Relaxed surfaces of Bi2Ti4O11 (C2/c)

Miller indices refer to the conventional cell with roughly a = 14.6 Å, b = 3.8 Å, c = 14.9 Å, beta = 93.1°. A slab's termination, or an adsorbate's site, needn't be the most stable one. Unless it was free, the lattice is the bulk crystal's, which may come from another functional.

A (11-1) slab (8 Bi, 44 O and 16 Ti atoms), relaxed in RPBE with the first 30 atoms held:
68
Lattice="7.7956 0 0 -1.4987 15.7587 0 0 0 21.8992" pbc="T T F"
O 3.413 6.253 9.426
O 7.144 0.885 9.548
O 6.396 8.763 9.543
Ti 4.416 15.109 9.477
Ti 0.83 1.88 9.696
Ti 5.116 7.275 9.666
Ti 0.078 9.762 9.705
O 2.825 3.259 9.809
O 2.033 11.178 9.974
Bi 4.899 2.667 10.178
O 6.258 5.738 10.222
O 5.509 13.616 10.22
O 2.183 0.41 10.402
O 1.433 8.29 10.402
Bi 3.959 10.717 10.904
Bi 2.338 5.042 10.995
O 4.864 7.469 11.497
O 4.114 15.349 11.497
O 0.788 2.142 11.679
O 0.039 10.021 11.677
Bi 1.398 13.092 11.722
O 4.264 4.581 11.926
O 3.472 12.499 12.091
Ti 6.219 5.997 12.194
Ti 1.181 8.484 12.233
Ti 5.467 13.879 12.203
Ti 1.881 0.649 12.423
O -0.099 6.996 12.356
O -0.847 14.874 12.351
O 2.884 9.506 12.473
Bi 3.97 5.031 7.621
O 5.655 6.333 7.811
O 5.064 14.359 7.93
O 1.725 1.225 8.102
O 1.061 9.211 8.059
Bi 2.601 12.237 8.149
O 5.439 3.741 8.298
O 0.838 6.245 8.324
O 0.046 14.031 8.405
O 4.56 11.71 8.593
Ti 7.175 5.199 8.682
Ti 2.037 7.877 8.703
Ti 6.272 13.026 8.666
O 3.778 8.502 8.8
Ti 1.201 15.615 8.806
O 4.501 0.762 9.021
O -0.581 11.387 9.167
O 0.156 3.651 9.255
O 2.651 14.058 9.305
O 3.646 1.701 12.594
O 6.141 12.108 12.644
O 6.878 4.371 12.733
O 1.796 14.997 12.878
Ti 5.096 0.144 13.094
O 2.519 7.257 13.099
Ti 0.024 2.732 13.234
Ti 4.26 7.882 13.196
Ti -0.878 10.56 13.217
O 1.737 4.049 13.307
O 6.251 1.728 13.495
O 5.459 9.514 13.576
O 0.858 12.018 13.602
Bi 3.696 3.522 13.75
O 5.236 6.548 13.84
O 4.572 14.534 13.797
O 1.233 1.4 13.969
O 0.642 9.426 14.089
Bi 2.327 10.728 14.278

A (11-1) slab (8 Bi, 44 O and 16 Ti atoms), relaxed in RPBE with the first 35 atoms held:
68
Lattice="7.7956 0 0 -1.4987 15.7587 0 0 0 21.8992" pbc="T T F"
Bi 3.97 5.031 6.371
O 5.655 6.333 6.561
O 5.064 14.359 6.68
O 1.061 9.211 6.809
O 1.725 1.225 6.852
Bi 2.601 12.237 6.899
O 5.439 3.741 7.048
O 0.838 6.245 7.074
O 0.046 14.031 7.155
O 4.56 11.71 7.343
Ti 7.175 5.199 7.432
Ti 6.272 13.026 7.416
Ti 2.037 7.877 7.453
O 3.778 8.502 7.55
Ti 1.201 15.615 7.556
O 4.501 0.762 7.771
O -0.581 11.387 7.917
O 0.156 3.651 8.005
O 2.651 14.058 8.055
O 3.413 6.253 8.176
Ti 4.416 15.109 8.227
O 7.144 0.885 8.298
O 6.396 8.763 8.293
Ti 0.83 1.88 8.446
Ti 5.116 7.275 8.416
Ti 0.078 9.762 8.455
O 2.825 3.259 8.559
O 2.033 11.178 8.724
Bi 4.899 2.667 8.928
O 6.258 5.738 8.972
O 5.509 13.616 8.97
O 2.183 0.41 9.152
O 1.433 8.29 9.152
Bi 2.338 5.042 9.745
Bi 3.959 10.717 9.654
O 4.836 7.525 10.266
O 4.283 15.383 10.274
O 0.696 1.986 10.441
O -0.191 9.874 10.444
Bi 1.311 13.232 10.473
O 4.223 4.609 10.753
Ti 6.242 5.859 11.102
O 3.241 12.326 11.102
Ti 5.531 13.856 11.101
O -0.082 6.961 11.188
O -0.688 14.723 11.174
Ti 1.998 0.558 11.349
Ti 1.193 8.293 11.303
O 2.876 9.613 11.262
O 3.689 1.689 11.415
O 6.001 12.072 11.412
O 6.884 4.27 11.588
O 1.891 14.992 11.739
Ti 5.212 0.181 11.866
Ti 0.101 2.647 12.005
O 2.57 7.278 12.04
Ti 4.363 7.954 11.972
Ti -0.84 10.521 11.955
O 1.698 3.942 12.119
O 0.687 12.004 12.248
O 6.289 1.683 12.374
O 5.445 9.471 12.457
Bi 3.688 3.522 12.559
O 5.301 6.529 12.615
O 4.641 14.54 12.616
O 1.298 1.317 12.814
O 0.693 9.42 12.809
Bi 2.44 11.001 12.859

A (11-1) slab with H added as an adsorbate (8 Bi, 1 H, 44 O and 16 Ti atoms, net moment 1 μB), relaxed in RPBE with the first 35 atoms held:
69
Lattice="7.7956 0 0 -1.4987 15.7587 0 0 0 21.8992" pbc="T T F"
Bi 3.97 5.031 6.371
O 5.655 6.333 6.561
O 5.064 14.359 6.68
O 1.061 9.211 6.809
O 1.725 1.225 6.852
Bi 2.601 12.237 6.899
O 5.439 3.741 7.048
O 0.838 6.245 7.074
O 0.046 14.031 7.155
O 4.56 11.71 7.343
Ti 7.175 5.199 7.432
Ti 6.272 13.026 7.416
Ti 2.037 7.877 7.453
O 3.778 8.502 7.55
Ti 1.201 15.615 7.556
O 4.501 0.762 7.771
O -0.581 11.387 7.917
O 0.156 3.651 8.005
O 2.651 14.058 8.055
O 3.413 6.253 8.176
Ti 4.416 15.109 8.227
O 7.144 0.885 8.298
O 6.396 8.763 8.293
Ti 0.83 1.88 8.446
Ti 5.116 7.275 8.416
Ti 0.078 9.762 8.455
O 2.825 3.259 8.559
O 2.033 11.178 8.724
Bi 4.899 2.667 8.928
O 6.258 5.738 8.972
O 5.509 13.616 8.97
O 2.183 0.41 9.152
O 1.433 8.29 9.152
Bi 2.338 5.042 9.745
Bi 3.959 10.717 9.654
O 4.858 7.486 10.289
O 4.183 15.454 10.265
Bi 1.427 13.136 10.411
O 0.759 2.087 10.452
O -0.167 9.853 10.477
O 4.207 4.606 10.745
O 3.502 12.581 10.771
Ti 6.226 5.828 11.086
Ti 5.322 13.73 11.118
O -0.094 6.903 11.193
Ti 1.16 8.261 11.19
O -0.875 14.793 11.151
Ti 1.788 0.421 11.3
O 2.82 9.742 11.338
O 3.822 1.742 11.515
O 6.043 12.095 11.554
O 6.802 4.156 11.656
O 1.792 14.991 11.691
Ti 5.025 0.136 11.832
Ti 0.313 2.805 12.048
O 2.55 7.299 11.957
Ti 4.373 7.899 11.986
Ti -0.862 10.471 12.003
O 0.845 12.001 12.237
O 1.765 3.941 12.3
O 5.45 9.449 12.449
Bi 3.865 3.559 12.595
O 5.257 6.473 12.646
O 4.486 14.5 12.615
O 1.212 1.269 12.816
O 6.31 1.547 12.75
O 0.579 9.405 12.948
Bi 2.25 10.743 13.114
H 6.854 0.953 13.299

A (11-1) slab with H added as an adsorbate (8 Bi, 1 H, 44 O and 16 Ti atoms, net moment 1 μB), relaxed in RPBE with the first 35 atoms held:
69
Lattice="7.7956 0 0 -1.4987 15.7587 0 0 0 21.8992" pbc="T T F"
Bi 3.97 5.031 6.371
O 5.655 6.333 6.561
O 5.064 14.359 6.68
O 1.061 9.211 6.809
O 1.725 1.225 6.852
Bi 2.601 12.237 6.899
O 5.439 3.741 7.048
O 0.838 6.245 7.074
O 0.046 14.031 7.155
O 4.56 11.71 7.343
Ti 7.175 5.199 7.432
Ti 6.272 13.026 7.416
Ti 2.037 7.877 7.453
O 3.778 8.502 7.55
Ti 1.201 15.615 7.556
O 4.501 0.762 7.771
O -0.581 11.387 7.917
O 0.156 3.651 8.005
O 2.651 14.058 8.055
O 3.413 6.253 8.176
Ti 4.416 15.109 8.227
O 7.144 0.885 8.298
O 6.396 8.763 8.293
Ti 0.83 1.88 8.446
Ti 5.116 7.275 8.416
Ti 0.078 9.762 8.455
O 2.825 3.259 8.559
O 2.033 11.178 8.724
Bi 4.899 2.667 8.928
O 6.258 5.738 8.972
O 5.509 13.616 8.97
O 2.183 0.41 9.152
O 1.433 8.29 9.152
Bi 2.338 5.042 9.745
Bi 3.959 10.717 9.654
O 4.841 7.495 10.289
O 4.284 15.456 10.276
O 0.784 2.064 10.452
O -0.165 9.862 10.485
Bi 1.376 13.262 10.488
O 4.18 4.598 10.779
O 3.511 12.616 10.768
Ti 6.238 5.858 11.064
Ti 5.17 13.629 11.073
O -0.1 6.959 11.185
Ti 1.164 8.29 11.182
Ti 2.077 0.659 11.327
O 2.805 9.793 11.342
O -0.7 14.666 11.312
O 3.737 1.745 11.474
O 6.893 4.222 11.539
O 6.017 12.068 11.551
O 1.915 15.036 11.721
Ti 5.252 0.241 11.876
Ti 0.134 2.705 12.031
O 2.546 7.335 11.984
Ti 4.372 7.888 11.999
Ti -0.874 10.459 12.014
O 0.84 12.06 12.279
H -0.645 14.505 12.274
O 6.346 1.657 12.448
O 1.681 3.915 12.351
O 5.447 9.44 12.463
Bi 3.722 3.592 12.632
O 5.256 6.463 12.645
O 4.572 14.476 12.605
O 1.335 1.258 12.806
O 0.57 9.441 12.969
Bi 2.237 10.768 13.13

A (11-1) slab (8 Bi, 44 O and 16 Ti atoms), relaxed in RPBE with the first 35 atoms held:
68
Lattice="7.7956 0 0 -1.4987 15.7587 0 0 0 21.8992" pbc="T T F"
Bi 3.97 5.031 6.371
O 5.655 6.333 6.561
O 5.064 14.359 6.68
O 1.061 9.211 6.809
O 1.725 1.225 6.852
Bi 2.601 12.237 6.899
O 5.439 3.741 7.048
O 0.838 6.245 7.074
O 0.046 14.031 7.155
O 4.56 11.71 7.343
Ti 7.175 5.199 7.432
Ti 6.272 13.026 7.416
Ti 2.037 7.877 7.453
O 3.778 8.502 7.55
Ti 1.201 15.615 7.556
O 4.501 0.762 7.771
O -0.581 11.387 7.917
O 0.156 3.651 8.005
O 2.651 14.058 8.055
O 3.413 6.253 8.176
Ti 4.416 15.109 8.227
O 7.144 0.885 8.298
O 6.396 8.763 8.293
Ti 0.83 1.88 8.446
Ti 5.116 7.275 8.416
Ti 0.078 9.762 8.455
O 2.825 3.259 8.559
O 2.033 11.178 8.724
Bi 4.899 2.667 8.928
O 6.258 5.738 8.972
O 5.509 13.616 8.97
O 2.183 0.41 9.152
O 1.433 8.29 9.152
Bi 2.338 5.042 9.745
Bi 3.959 10.717 9.654
O 4.816 7.546 10.254
O 4.263 15.421 10.264
O 0.663 1.974 10.432
O -0.165 9.851 10.466
Bi 1.463 13.185 10.469
O 4.244 4.625 10.747
O 3.496 12.524 10.847
Ti 6.19 5.807 11.107
Ti 5.42 13.806 11.11
O -0.113 6.962 11.168
Ti 1.138 8.257 11.212
O -0.768 14.747 11.157
Ti 1.924 0.456 11.316
O 2.844 9.7 11.327
O 3.698 1.683 11.381
O 6.064 12.066 11.492
O 6.874 4.281 11.633
O 1.872 14.994 11.731
Ti 5.192 0.225 11.847
Ti 0.129 2.612 12.013
O 2.548 7.298 11.963
Ti 4.35 7.954 11.954
Ti -0.863 10.51 11.97
O 1.708 3.946 12.056
O 0.81 11.963 12.265
O 6.278 1.695 12.384
Bi 3.685 3.478 12.536
O 5.442 9.456 12.453
O 5.27 6.527 12.611
O 4.589 14.535 12.605
O 1.292 1.312 12.804
O 0.623 9.354 12.892
Bi 2.274 10.742 13.087

A (001) slab (4 Bi, 22 O and 8 Ti atoms), relaxed in r2SCAN+rVV10 with the first 13 atoms held:
34
Lattice="3.7947 0 0 -1.8974 7.3042 0 0 0 29.0056" pbc="T T F"
Bi 2.591 4.558 12.13
O 2.82 2.509 12.768
O 1.028 7.101 13.168
O 0.923 4.389 13.569
Bi 0.694 2.339 14.207
Ti 0.947 6.231 14.799
O -0.942 5.84 14.963
O 2.901 3.024 15.644
O 2.847 0.427 15.795
O 0.961 4.895 16.38
Ti -0.918 4.767 16.643
Ti 2.816 1.723 17.143
O 0.937 1.596 17.405
O 0.945 6.177 7.224
Ti -0.952 6.554 7.5
O 0.959 0.782 8.193
O 0.916 3.426 8.276
O -0.955 5.372 8.894
Ti 0.939 4.986 9.182
Ti 0.953 2.136 9.604
O 2.856 1.932 9.911
O 0.955 6.402 10.514
O 0.995 3.829 10.701
O 0.955 1.014 11.319
Ti 2.84 0.612 11.487
O -0.946 6.006 18.048
O 2.748 3.468 18.118
Ti 0.973 0.205 19.022
O 2.864 0.738 18.959
Bi 1.373 4.289 19.697
O 1.041 2.164 20.143
O -1.034 6.974 20.682
O -0.832 3.776 20.992
Bi 2.962 1.618 21.128

A (100) slab (12 Bi, 66 O and 24 Ti atoms), relaxed in r2SCAN+rVV10 with the first 42 atoms held:
102
Lattice="3.7947 0 0 0 14.9192 0 0 0 38.6823" pbc="T T F"
O 2.872 3.879 14.734
O 0.923 11.339 14.734
O 2.791 1.035 15.405
O 1.004 8.495 15.405
O 0.893 6.026 15.984
O 2.901 13.486 15.984
O 0.974 3.182 16.655
Bi 3.101 4.628 16.746
O 2.82 10.642 16.655
Bi 0.694 12.088 16.746
Ti 2.816 0.133 17.201
Ti 0.979 7.593 17.201
O 0.937 0.403 17.314
O 2.858 7.862 17.314
O 2.839 1.869 18.18
O 0.956 9.329 18.18
Ti 0.951 2.055 18.561
O 0.948 6.318 18.569
Ti 2.844 9.514 18.561
O 2.847 13.777 18.569
O 0.87 3.73 19.341
O 2.925 11.189 19.341
O 0.948 1.142 20.114
Ti 0.951 5.405 20.121
O 2.847 8.602 20.114
Ti 2.844 12.864 20.121
O 2.839 5.59 20.502
O 0.956 13.05 20.502
O 0.937 7.057 21.369
O 2.858 14.516 21.369
Ti 2.816 7.326 21.482
Ti 0.979 14.786 21.482
Bi 3.101 2.831 21.937
Bi 0.694 10.291 21.937
O 0.974 4.278 22.027
O 2.82 11.737 22.027
O 0.893 1.433 22.698
O 2.901 8.893 22.698
O 2.791 6.424 23.277
O 1.004 13.884 23.277
O 2.872 3.58 23.948
O 0.923 11.04 23.948
O 1.01 3.281 7.492
Bi 3.165 1.871 7.551
O 0.906 0.423 8.219
O 2.797 5.717 8.704
Bi 1.21 4.286 9.33
O 2.879 2.78 9.442
Ti 2.877 7.069 9.948
O 0.956 7.556 9.855
Ti 0.954 14.836 9.97
O 2.839 0.115 10.142
O 2.854 8.966 10.757
O 0.946 1.526 10.995
O 0.937 13.253 10.968
Ti 2.854 1.724 11.345
Ti 0.954 9.057 11.277
O 2.847 6.035 11.383
O 0.982 10.736 12.026
O 2.765 3.411 12.077
Ti 0.944 12.481 12.564
O 0.954 8.146 12.776
O 2.842 0.815 12.896
Ti 2.848 5.015 12.93
O 2.846 12.687 13.062
O 0.941 5.21 13.251
O 0.954 14.092 13.963
O 2.834 6.684 14.136
Ti 0.918 6.948 14.234
Ti 2.886 14.329 14.154
Bi 2.599 9.951 14.625
Bi 1.209 2.385 14.655
Bi 2.585 12.534 24.027
Bi 1.196 4.968 24.058
Ti 2.876 7.971 24.448
Ti 0.908 0.59 24.528
O 0.961 8.235 24.546
O 2.841 0.827 24.719
O 2.854 9.709 25.431
O 0.949 2.232 25.62
Ti 0.947 9.904 25.752
O 0.953 14.105 25.787
O 2.841 6.773 25.906
Ti 2.851 2.438 26.118
O 1.029 11.508 26.606
O 2.813 4.183 26.656
O 0.948 8.884 27.299
Ti 0.941 13.196 27.338
Ti 2.841 5.862 27.405
O 2.858 1.667 27.714
O 2.848 13.393 27.687
O 0.941 5.953 27.925
O 0.955 14.804 28.54
Ti 2.841 0.083 28.712
Ti 0.918 7.85 28.735
O 2.839 7.363 28.827
O 0.916 12.139 29.241
Bi 2.585 10.634 29.352
O 0.998 9.202 29.978
O 2.888 14.497 30.463
Bi 0.63 13.048 31.131
O 2.785 11.638 31.191
